Relaxed structures: P4/mbm Mo3B2(110) on Fd-3m ZrMo2(110)

3 cells of Mo3B2(110) on 2 of ZrMo2(110), with [001] along [1-1-2]; the film is strained by +3.1% and −1.4% in the plane and −0.6% along its normal. The learned potential PET-MAD placed the film on the substrate, for up to three pairs of terminations. DFT then relaxed up to 6 Å on each side of the interface, with the rest of the substrate held and the rest of the film rigid, and the same atoms of each slab alone.

The interface (36 B, 94 Mo and 20 Zr atoms), relaxed in r2SCAN+rVV10:
150
Lattice="5.3648 7.587 0 -5.3648 7.587 0 0 0 38.4" pbc="T T F"
Zr 0.007 1.972 7.154
Mo 1.361 4.738 7.176
Mo -1.319 4.755 7.192
Zr -2.677 7.522 7.155
Zr 2.688 7.522 7.155
Zr 0.007 9.559 7.154
Mo -1.319 12.342 7.192
Mo 1.361 12.325 7.176
Mo 0.008 6.629 8.267
Mo -2.676 10.454 8.26
Mo 2.689 10.454 8.26
Mo 0.008 14.216 8.267
Mo -4.023 8.534 9.64
Mo -1.34 8.541 9.64
Mo 1.342 8.534 9.64
Mo 4.025 8.541 9.64
Zr 0.003 3.812 9.701
Zr -2.681 5.678 9.701
Zr 2.684 5.678 9.701
Zr 0.003 11.399 9.701
Mo 0.001 6.649 11.016
Mo -2.683 10.421 11.013
Mo 2.682 10.421 11.013
Mo 0.001 14.236 11.016
Zr 0 1.897 12.34
Mo -1.341 4.742 12.34
Mo 1.341 4.742 12.34
Zr -2.682 7.587 12.34
Zr 2.682 7.587 12.34
Zr 0 9.484 12.34
Mo -1.341 12.329 12.34
Mo 1.341 12.329 12.34
Mo 0 6.639 13.681
Mo -2.682 10.432 13.681
Mo 2.682 10.432 13.681
Mo 0 14.226 13.681
Zr 2.498 5.849 14.946
Zr 0.185 11.221 14.947
Zr 0.002 3.796 15.093
Zr -2.684 5.686 15.094
Mo -1.401 8.508 15.128
Mo 1.342 8.535 15.058
Mo 4.084 8.561 15.129
Mo -4.023 8.535 15.265
Mo -2.388 11.029 15.921
Mo -0.294 13.627 15.921
Mo 0.087 6.616 16.463
Mo 2.597 10.452 16.463
Mo -4.924 7.308 17.808
Zr 2.914 7.429 17.788
Zr -0.229 9.64 17.788
Mo -3.12 9.76 17.808
Zr -0.449 2.264 17.913
Zr -2.23 7.218 17.913
Mo -1.34 12.328 17.864
Mo 1.353 4.777 18.08
Mo 1.331 12.292 18.08
Mo -1.34 4.741 18.872
Mo 0.447 7.211 19.086
Mo 2.238 9.858 19.086
B -4.023 8.534 19.455
B -2.223 11.042 19.463
B -0.458 13.614 19.463
B -1.39 2.916 20.312
B 0.379 5.378 20.32
B -1.29 6.566 20.313
B 2.19 7.938 20.342
B 0.495 9.132 20.342
B 2.305 11.691 20.32
Mo 1.002 3.094 20.361
Mo 2.764 5.625 20.367
Mo -3.683 6.388 20.361
Mo 4.53 8.175 20.353
Mo -1.846 8.895 20.353
Mo -0.08 11.444 20.366
B -4.022 8.534 21.284
B -2.226 11.056 21.281
B -0.455 13.6 21.281
Mo -1.34 4.741 21.808
Mo 0.445 7.265 21.856
Mo 2.24 9.805 21.856
Mo -0.452 2.216 22.454
Mo 1.337 4.744 22.459
Mo -2.228 7.266 22.455
Mo 3.121 7.282 22.464
Mo -0.436 9.787 22.464
Mo 1.347 12.325 22.459
Mo -4.92 7.272 23.086
Mo -3.125 9.797 23.086
Mo -1.34 12.328 23.081
B -2.234 3.479 23.613
B -0.445 6.003 23.613
B 1.342 8.535 23.62
B 0.541 1.513 24.557
Mo -0.115 3.881 24.572
B 2.33 4.04 24.559
Mo -2.565 5.602 24.572
Mo 1.681 6.403 24.578
B 4.117 6.57 24.559
B -3.222 7.969 24.557
Mo -0.78 8.13 24.581
Mo 3.465 8.94 24.581
B -1.432 10.499 24.559
Mo 1.004 10.667 24.578
B 0.354 13.029 24.559
B -2.233 3.477 25.527
B -0.445 6.006 25.527
B 1.343 8.535 25.527
Mo -4.917 7.27 26.025
Mo -3.129 9.799 26.025
Mo -1.341 12.328 26.025
Mo -0.453 2.218 26.67
Mo 1.336 4.747 26.67
Mo -2.227 7.264 26.669
Mo 3.124 7.276 26.67
Mo -0.439 9.793 26.669
Mo 1.349 12.322 26.669
Mo -1.34 4.742 27.318
Mo 0.449 7.271 27.318
Mo 2.237 9.8 27.318
B -4.024 8.534 27.836
B -2.236 11.063 27.836
B -0.448 13.592 27.836
B -1.428 2.906 28.795
Mo 0.964 3.111 28.799
B 0.36 5.435 28.795
Mo 2.752 5.64 28.799
Mo -3.649 6.372 28.797
B -1.255 6.575 28.794
B 2.148 7.964 28.795
Mo 4.54 8.169 28.799
Mo -1.861 8.901 28.797
B 0.533 9.104 28.794
Mo -0.072 11.43 28.797
B 2.322 11.633 28.794
B -4.023 8.533 29.694
B -2.235 11.062 29.694
B -0.447 13.591 29.694
Mo -1.34 4.74 30.151
Mo 0.448 7.269 30.151
Mo 2.236 9.799 30.151
Mo -0.428 2.198 30.889
Mo 1.361 4.727 30.889
Mo -2.255 7.284 30.888
Mo 3.149 7.256 30.889
Mo -0.467 9.813 30.888
Mo 1.321 12.342 30.888
Mo -4.922 7.273 31.293
Mo -3.134 9.802 31.293
Mo -1.346 12.331 31.293

The strained slab of P4/mbm Mo3B2(110) alone (36 B and 54 Mo atoms), relaxed in r2SCAN+rVV10:
90
Lattice="5.3648 7.587 0 -5.3648 7.587 0 0 0 25.6" pbc="T T F"
B -4.021 8.536 6.969
B -2.232 11.065 6.969
B -0.444 13.594 6.969
B -1.46 2.932 7.727
Mo 1.01 3.082 7.659
B 0.329 5.461 7.727
Mo 2.798 5.611 7.659
Mo -3.686 6.404 7.659
B -1.216 6.554 7.727
B 2.117 7.99 7.727
Mo 4.586 8.14 7.659
Mo -1.898 8.933 7.659
B 0.572 9.083 7.727
Mo -0.109 11.462 7.659
B 2.36 11.612 7.727
B -4.02 8.537 8.689
B -2.232 11.066 8.689
B -0.444 13.595 8.689
Mo -1.338 4.743 9.119
Mo 0.45 7.272 9.119
Mo 2.238 9.801 9.119
Mo -0.453 2.221 9.756
Mo 1.335 4.75 9.756
Mo -2.223 7.265 9.757
Mo 3.124 7.279 9.756
Mo -0.435 9.794 9.757
Mo 1.353 12.323 9.757
Mo -4.914 7.272 10.395
Mo -3.126 9.801 10.395
Mo -1.338 12.33 10.395
B -2.232 3.478 10.931
B -0.444 6.008 10.931
B 1.345 8.537 10.931
B 0.536 1.516 11.872
Mo -0.108 3.877 11.886
B 2.324 4.045 11.872
Mo -2.567 5.609 11.886
Mo 1.681 6.406 11.886
B 4.112 6.574 11.872
B -3.212 7.97 11.872
Mo -0.779 8.138 11.886
Mo 3.469 8.935 11.886
B -1.424 10.499 11.872
Mo 1.009 10.667 11.886
B 0.365 13.028 11.872
B -2.231 3.479 12.839
B -0.443 6.008 12.839
B 1.345 8.537 12.839
Mo -4.915 7.272 13.337
Mo -3.127 9.801 13.337
Mo -1.338 12.33 13.337
Mo -0.45 2.22 13.982
Mo 1.338 4.749 13.982
Mo -2.225 7.266 13.981
Mo 3.126 7.278 13.982
Mo -0.437 9.795 13.981
Mo 1.351 12.324 13.981
Mo -1.337 4.744 14.63
Mo 0.451 7.273 14.63
Mo 2.239 9.802 14.63
B -4.022 8.536 15.148
B -2.234 11.065 15.148
B -0.446 13.594 15.148
B -1.426 2.908 16.107
Mo 0.966 3.113 16.11
B 0.362 5.437 16.107
Mo 2.754 5.642 16.11
Mo -3.647 6.374 16.109
B -1.253 6.577 16.106
B 2.15 7.966 16.107
Mo 4.543 8.171 16.11
Mo -1.858 8.903 16.109
B 0.535 9.106 16.106
Mo -0.07 11.432 16.109
B 2.324 11.635 16.106
B -4.021 8.535 17.006
B -2.233 11.064 17.006
B -0.445 13.593 17.006
Mo -1.338 4.742 17.463
Mo 0.45 7.271 17.463
Mo 2.238 9.8 17.463
Mo -0.425 2.2 18.201
Mo 1.363 4.729 18.201
Mo -2.253 7.286 18.2
Mo 3.151 7.258 18.201
Mo -0.465 9.815 18.2
Mo 1.323 12.344 18.2
Mo -4.92 7.275 18.605
Mo -3.132 9.804 18.605
Mo -1.343 12.333 18.605

The interface (36 B, 94 Mo and 20 Zr atoms), relaxed in r2SCAN+rVV10:
150
Lattice="5.3648 7.587 0 -5.3648 7.587 0 0 0 38.4" pbc="T T F"
Mo 0.011 6.656 6.945
Mo 0.011 14.243 6.945
Mo -2.67 10.408 6.952
Mo 2.695 10.408 6.952
Mo -4.016 8.531 8.03
Mo -1.334 8.532 8.032
Mo 1.349 8.531 8.03
Mo 4.03 8.532 8.032
Zr 0.006 3.804 8.119
Zr -2.676 5.68 8.116
Zr 2.689 5.68 8.116
Zr 0.006 11.391 8.119
Mo 0.005 6.621 9.391
Mo -2.677 10.449 9.389
Mo 2.687 10.449 9.389
Mo 0.005 14.208 9.391
Zr 0.002 1.896 10.705
Mo -1.338 4.742 10.728
Mo 1.344 4.742 10.729
Zr -2.681 7.591 10.702
Zr 2.684 7.591 10.702
Zr 0.002 9.483 10.705
Mo -1.338 12.329 10.728
Mo 1.344 12.329 10.729
Mo 0 6.639 12.044
Mo -2.682 10.432 12.044
Mo 2.682 10.432 12.044
Mo 0 14.226 12.044
Zr 0 3.793 13.386
Zr -2.682 5.69 13.386
Zr 2.682 5.69 13.386
Mo -4.024 8.535 13.386
Mo -1.341 8.535 13.386
Mo 1.341 8.535 13.386
Mo 4.024 8.535 13.386
Zr 0 11.38 13.386
Mo 0.013 6.631 14.69
Mo -2.683 10.422 14.689
Mo 2.678 10.436 14.732
Mo 0 14.236 14.741
Mo -1.332 4.727 16.037
Mo 1.349 4.74 16.03
Zr -2.661 7.559 16.035
Mo -1.352 12.351 16.04
Zr -0.022 1.888 16.062
Zr 2.695 7.628 16.123
Zr 0.007 9.45 16.072
Mo 1.349 12.334 16.071
Mo 0.038 6.611 17.383
Mo -2.687 10.406 17.369
Mo 2.682 10.469 17.503
Mo -0.004 14.241 17.524
Zr -0.085 11.343 18.478
Zr 2.592 5.726 18.6
Mo -3.954 8.541 18.613
Zr 0.096 3.853 18.671
Zr -2.531 5.627 18.721
Mo -1.2 8.45 18.709
Mo 4.001 8.673 18.848
Mo 1.342 8.469 19.026
B -0.087 6.252 19.736
B 1.766 10.54 19.709
B -1.938 3.377 19.902
Mo -2.857 9.994 20.492
Mo -4.678 7.274 20.64
Mo -1.118 12.456 20.723
Mo -0.15 2.236 21.021
Mo 3.392 7.303 21.037
Mo -2.014 7.381 20.984
Mo -0.149 9.903 21.022
Mo 1.56 12.338 21.044
Mo 1.563 4.821 21.067
Mo -1.106 4.832 21.601
Mo 0.701 7.328 21.706
Mo 2.563 9.802 21.717
B -3.746 8.625 22.235
B -1.986 11.127 22.294
B -0.174 13.672 22.34
B -2.762 4.095 23.139
B -0.995 6.642 23.139
B 0.795 9.176 23.144
B -1.165 2.997 23.152
Mo 1.242 3.178 23.175
B 0.586 5.52 23.161
Mo 3.02 5.702 23.216
Mo -3.406 6.474 23.196
B 2.406 8.015 23.182
Mo 4.825 8.231 23.187
Mo -1.624 8.992 23.151
Mo 0.163 11.526 23.201
B -3.759 8.615 24.11
B -1.974 11.131 24.137
B -0.18 13.669 24.153
Mo -1.083 4.815 24.608
Mo 0.695 7.34 24.631
Mo 2.5 9.871 24.628
Mo -0.189 2.291 25.286
Mo 1.594 4.814 25.291
Mo -1.973 7.344 25.281
Mo 3.385 7.347 25.299
Mo -0.18 9.862 25.282
Mo 1.611 12.396 25.287
Mo -4.657 7.344 25.94
Mo -2.868 9.873 25.94
Mo -1.08 12.402 25.94
B -1.974 3.549 26.438
B -0.186 6.078 26.438
B 1.602 8.607 26.438
B 0.792 1.593 27.391
Mo 0.14 3.952 27.361
B 2.58 4.122 27.391
Mo -2.303 5.679 27.36
Mo 1.928 6.481 27.361
B 4.368 6.651 27.391
B -2.954 8.035 27.391
Mo -0.515 8.208 27.36
Mo 3.716 9.01 27.361
B -1.166 10.564 27.391
Mo 1.274 10.737 27.36
B 0.622 13.093 27.391
B -1.974 3.549 28.341
B -0.185 6.079 28.341
B 1.603 8.607 28.341
Mo -4.659 7.344 28.84
Mo -2.871 9.873 28.84
Mo -1.083 12.402 28.84
Mo -0.161 2.268 29.509
Mo 1.627 4.797 29.509
Mo 3.415 7.326 29.509
Mo -2.001 7.359 29.507
Mo -0.213 9.889 29.507
Mo 1.575 12.418 29.507
Mo -1.081 4.815 30.175
Mo 0.707 7.344 30.175
Mo 2.495 9.873 30.175
B -3.764 8.608 30.743
B -1.976 11.137 30.743
B -0.188 13.666 30.743
Mo 1.143 3.24 31.448
Mo 2.931 5.769 31.448
Mo -3.31 6.387 31.443
Mo 4.719 8.298 31.448
Mo -1.522 8.916 31.443
Mo 0.266 11.445 31.443
B -1.173 2.982 31.507
B -2.781 4.118 31.503
B 0.615 5.511 31.507
B -0.992 6.647 31.503
B 2.403 8.04 31.507
B 0.796 9.176 31.503

The strained slab of P4/mbm Mo3B2(110) alone (36 B and 54 Mo atoms), relaxed in r2SCAN+rVV10:
90
Lattice="5.3648 7.587 0 -5.3648 7.587 0 0 0 25.6" pbc="T T F"
B 1.637 10.562 6.988
B -2.144 3.457 7.226
B -0.142 6.144 7.318
Mo -4.674 7.376 7.722
Mo -2.884 9.873 7.716
Mo -1.105 12.402 7.704
Mo -0.206 2.316 8.035
Mo 1.571 4.852 8.035
Mo -1.929 7.348 8.041
Mo -0.153 9.948 8.02
Mo 3.48 7.265 8.132
Mo 1.555 12.43 8.07
Mo -1.126 4.755 8.735
Mo 0.707 7.351 8.888
Mo 2.552 9.757 8.88
B -3.748 8.604 9.329
B -1.968 11.111 9.317
B -0.17 13.659 9.337
B -1.136 2.955 10.247
Mo 1.25 3.152 10.188
B -2.804 4.102 10.221
B 0.638 5.482 10.223
Mo 3.042 5.672 10.22
Mo -3.384 6.459 10.225
B -0.998 6.643 10.227
Mo 4.832 8.22 10.231
Mo -1.602 8.96 10.229
B 0.779 9.189 10.231
Mo 0.18 11.493 10.215
B 2.44 7.984 10.279
B -3.756 8.604 11.177
B -1.972 11.118 11.175
B -0.177 13.653 11.188
Mo -1.074 4.809 11.648
Mo 0.714 7.322 11.716
Mo 2.507 9.869 11.711
Mo -1.964 7.33 12.341
Mo 1.611 12.398 12.349
Mo -0.174 2.284 12.355
Mo 1.607 4.797 12.353
Mo 3.401 7.325 12.367
Mo -0.177 9.866 12.355
Mo -4.647 7.331 13.001
Mo -2.859 9.86 13.001
Mo -1.071 12.389 13.001
B -1.965 3.536 13.499
B -0.177 6.066 13.499
B 1.612 8.594 13.499
Mo 0.149 3.939 14.422
Mo -2.293 5.666 14.422
Mo 1.937 6.468 14.422
Mo -0.505 8.195 14.422
Mo 3.726 8.997 14.422
Mo 1.283 10.725 14.422
B 0.801 1.58 14.452
B 2.59 4.109 14.452
B 4.378 6.638 14.452
B -2.945 8.023 14.453
B -1.156 10.552 14.453
B 0.632 13.081 14.453
B -1.964 3.537 15.402
B -0.176 6.066 15.402
B 1.612 8.595 15.402
Mo -4.65 7.332 15.901
Mo -2.862 9.861 15.901
Mo -1.073 12.39 15.901
Mo -0.152 2.256 16.571
Mo 1.636 4.785 16.571
Mo -1.992 7.347 16.568
Mo 3.425 7.314 16.571
Mo -0.203 9.876 16.568
Mo 1.585 12.405 16.568
Mo -1.072 4.803 17.237
Mo 0.717 7.332 17.237
Mo 2.505 9.861 17.237
B -3.755 8.596 17.804
B -1.967 11.125 17.804
B -0.178 13.654 17.804
Mo 1.152 3.227 18.51
Mo 2.94 5.756 18.51
Mo -3.301 6.374 18.505
Mo 4.729 8.285 18.51
Mo -1.512 8.903 18.505
Mo 0.276 11.432 18.505
B -1.163 2.969 18.569
B -2.771 4.105 18.565
B 0.625 5.498 18.569
B -0.983 6.634 18.565
B 2.413 8.027 18.569
B 0.805 9.164 18.565

The interface (36 B, 94 Mo and 20 Zr atoms), relaxed in r2SCAN+rVV10:
150
Lattice="5.3648 7.587 0 -5.3648 7.587 0 0 0 38.4" pbc="T T F"
Mo 0.011 6.656 6.814
Mo -2.67 10.408 6.82
Mo 2.695 10.408 6.82
Mo 0.011 14.243 6.814
Mo -4.016 8.531 7.899
Mo -1.334 8.532 7.9
Mo 1.349 8.531 7.899
Mo 4.03 8.532 7.9
Zr 0.006 3.804 7.988
Zr -2.676 5.68 7.985
Zr 2.689 5.68 7.985
Zr 0.006 11.391 7.988
Mo 0.005 6.621 9.259
Mo -2.677 10.449 9.258
Mo 2.687 10.449 9.258
Mo 0.005 14.208 9.259
Zr 0.002 1.896 10.573
Mo -1.338 4.742 10.597
Mo 1.344 4.742 10.598
Zr -2.681 7.591 10.57
Zr 2.684 7.591 10.57
Zr 0.002 9.483 10.573
Mo -1.338 12.329 10.597
Mo 1.344 12.329 10.598
Mo 0 6.639 11.913
Mo -2.682 10.432 11.913
Mo 2.682 10.432 11.913
Mo 0 14.226 11.913
Zr 0 3.793 13.254
Zr -2.682 5.69 13.254
Zr 2.682 5.69 13.254
Mo -4.024 8.535 13.254
Mo -1.341 8.535 13.254
Mo 1.341 8.535 13.254
Mo 4.024 8.535 13.254
Zr 0 11.38 13.254
Mo 0.023 6.613 14.591
Mo 2.705 10.413 14.592
Mo -2.706 10.458 14.591
Mo -0.023 14.245 14.591
Zr -2.692 7.596 15.811
Zr 0.009 9.475 15.811
Mo 1.341 12.329 15.803
Mo -1.281 4.664 15.936
Mo -1.402 12.406 15.937
Zr -0.001 1.856 16.032
Zr 2.683 7.628 16.032
Mo 1.341 4.742 16.059
Mo 0.043 6.638 17.259
Mo -2.726 10.432 17.259
Mo 2.753 10.375 17.314
Mo -0.072 14.282 17.314
Zr -2.727 5.668 18.219
Zr 0.043 11.403 18.219
Mo -1.341 8.535 18.289
Mo -3.995 8.434 18.575
Mo 1.312 8.636 18.575
Zr 0.128 3.661 18.886
Zr 2.555 5.822 18.886
Mo 4.024 8.535 19.169
B -2.274 7.313 19.926
B -0.409 9.757 19.927
B 1.341 12.329 20.022
B 0.317 1.714 20.614
B 2.366 7.769 20.614
B -1.246 2.754 20.726
B 2.062 4.19 20.705
B 0.62 5.294 20.706
B 3.929 6.729 20.725
Mo -4.43 6.865 20.669
Mo -0.066 7.577 20.688
Mo -2.617 9.493 20.687
Mo 1.747 10.205 20.669
Mo -1.867 5.128 20.811
Mo -0.816 11.942 20.811
B -2.275 7.306 21.679
B -0.407 9.764 21.679
B 1.341 12.328 21.737
Mo 0.447 3.477 22.166
Mo 2.236 6.006 22.166
Mo 4.024 8.535 22.152
Mo -2.224 3.463 22.834
Mo -0.43 6.004 22.819
Mo -4.04 8.546 22.78
Mo 1.357 8.524 22.78
Mo -2.252 11.066 22.818
Mo -0.459 13.607 22.834
Mo -1.341 8.535 23.442
Mo -3.138 6.019 23.471
Mo 0.455 11.051 23.472
B -0.444 2.206 23.973
B 1.341 4.742 23.977
B 3.126 7.278 23.973
Mo 1.668 2.611 24.922
Mo -0.782 4.345 24.925
Mo 3.465 5.138 24.926
B -1.434 6.708 24.918
Mo 1.015 6.872 24.922
Mo 5.256 7.669 24.931
B -3.042 7.845 24.911
B 0.359 9.224 24.911
Mo 2.791 9.401 24.931
B -1.249 10.362 24.918
B 2.141 11.764 24.924
B 0.541 12.892 24.924
B -0.446 2.213 25.883
B 1.342 4.742 25.883
B 3.13 7.271 25.883
Mo -3.13 6.006 26.381
Mo -1.342 8.535 26.381
Mo 0.446 11.064 26.381
Mo -2.229 3.471 27.025
Mo -0.44 6 27.025
Mo -4.03 8.541 27.025
Mo 1.348 8.529 27.025
Mo -2.242 11.07 27.025
Mo -0.454 13.599 27.025
Mo 0.447 3.478 27.673
Mo 2.236 6.007 27.673
Mo 4.024 8.536 27.673
B -2.237 7.27 28.191
B -0.449 9.799 28.191
B 1.339 12.328 28.191
B 0.359 1.642 29.15
B -1.256 2.782 29.149
B 2.147 4.171 29.15
B 0.532 5.311 29.149
B 3.935 6.7 29.15
B 2.32 7.84 29.149
Mo -1.862 5.108 29.152
Mo -4.402 6.905 29.154
Mo -0.074 7.637 29.152
Mo -2.614 9.434 29.154
Mo 1.715 10.166 29.152
Mo -0.826 11.963 29.154
B -2.236 7.269 30.05
B -0.448 9.798 30.05
B 1.34 12.327 30.05
Mo 0.447 3.477 30.506
Mo 2.235 6.006 30.506
Mo 4.023 8.535 30.506
Mo -2.256 3.491 31.243
Mo -0.468 6.02 31.243
Mo -4.005 8.521 31.245
Mo 1.32 8.549 31.243
Mo -2.217 11.05 31.245
Mo -0.429 13.579 31.245
Mo -3.135 6.009 31.648
Mo -1.347 8.538 31.648
Mo 0.442 11.067 31.648
